Relaxed surfaces of MgPo (F-43m)

Miller indices refer to the conventional cell with roughly a = 6.7 Å. A slab's termination, or an adsorbate's site, needn't be the most stable one. Unless it was free, the lattice is the bulk crystal's, which may come from another functional.

A (110) slab (7 Mg and 7 Po atoms), relaxed in r2SCAN:
14
Lattice="4.7071 0 0 0 6.6568 0 0 0 28.4413" pbc="T T F"
Po 2.354 1.753 6.95
Mg 0 0.43 7.762
Mg 2.354 3.216 9.402
Po 0 4.891 9.551
Po 2.354 1.596 11.831
Mg 0 6.57 11.897
Mg 2.354 3.223 14.221
Po 0 4.889 14.221
Mg 0 6.57 16.545
Po 2.354 1.596 16.61
Po 0 4.891 18.89
Mg 2.354 3.216 19.04
Mg 0 0.43 20.679
Po 2.354 1.753 21.491

A (331) slab (10 Mg and 10 Po atoms), relaxed in r2SCAN with the first 8 atoms held:
20
Lattice="4.7071 0 0 2.3536 10.2589 0 0 0 28.4465" pbc="T T F"
Po 2.354 2.7 11.742
Mg 4.707 1.08 12.123
Po 4.707 6.479 13.269
Mg 2.354 4.859 13.651
Po 0 0 14.796
Mg 4.707 8.639 15.178
Po 2.354 3.78 16.323
Mg 4.707 2.16 16.705
Po 2.353 1.673 7.047
Mg 4.707 0.618 8.116
Po 4.707 5.429 8.48
Mg 2.353 3.879 8.907
Mg 4.707 7.41 10.414
Po 2.353 9.098 10.372
Po 4.707 7.439 17.843
Mg 2.353 5.842 18.322
Mg 4.706 9.94 18.98
Po 4.706 1.118 19.541
Mg 4.706 3.765 20.591
Po 2.353 5.163 21.13

A (100) slab (10 Mg and 10 Po atoms), relaxed in r2SCAN:
20
Lattice="6.6568 0 0 0 6.6568 0 0 0 30.9621" pbc="T T F"
Po 1.81 1.797 8.797
Po 4.847 4.86 8.797
Mg 0 0 9.796
Mg 3.328 0 10.407
Mg 0 3.328 10.377
Po 5.067 1.608 12.155
Po 1.589 5.049 12.155
Mg 3.328 3.328 13.719
Mg 0 0 13.919
Po 1.744 1.664 15.481
Po 4.913 4.993 15.481
Mg 0 3.328 17.043
Mg 3.328 0 17.243
Po 5.067 1.72 18.808
Po 1.589 4.937 18.808
Mg 0 0 20.585
Mg 3.328 3.328 20.555
Mg 0 3.328 21.166
Po 1.81 1.531 22.165
Po 4.847 5.125 22.165

A (211) slab (24 Mg and 24 Po atoms), relaxed in r2SCAN with the first 20 atoms held:
48
Lattice="9.4142 0 0 0 11.53 0 0 0 30.6259" pbc="T T F"
Po 0 4.804 12.595
Po 4.707 4.804 12.595
Mg 0 7.687 12.595
Mg 4.707 7.687 12.595
Po 2.354 0.961 13.954
Po 7.061 0.961 13.954
Mg 2.354 3.843 13.954
Mg 7.061 3.843 13.954
Mg 0 0 15.313
Mg 4.707 0 15.313
Po 0 8.647 15.313
Po 4.707 8.647 15.313
Po 2.354 4.804 16.672
Po 7.061 4.804 16.672
Mg 2.354 7.687 16.672
Mg 7.061 7.687 16.672
Po 0 0.961 18.031
Po 4.707 0.961 18.031
Mg 0 3.843 18.031
Mg 4.707 3.843 18.031
Po 0 8.421 7.097
Po 2.408 4.437 8.317
Po 7.006 4.437 8.317
Mg 1.877 7.081 8.726
Mg 7.537 7.081 8.726
Mg 0 9.846 9.463
Po 4.707 0.809 9.588
Mg 0 3.945 9.765
Po 0 1.021 9.927
Mg 4.707 3.679 9.871
Po 2.327 8.703 11.135
Po 7.088 8.703 11.135
Mg 2.484 0.252 11.186
Mg 6.93 0.252 11.186
Po 2.452 8.666 19.371
Po 6.962 8.666 19.371
Mg 2.335 0.055 19.493
Mg 7.079 0.055 19.493
Mg 0 7.569 20.158
Po 4.707 4.879 20.729
Po 0 4.791 20.82
Mg 4.707 7.823 21.099
Mg 2.44 3.371 21.456
Mg 6.974 3.371 21.456
Po 2.144 0.762 22.244
Po 7.27 0.762 22.244
Mg 4.707 11.132 22.746
Po 4.707 8.563 23.699
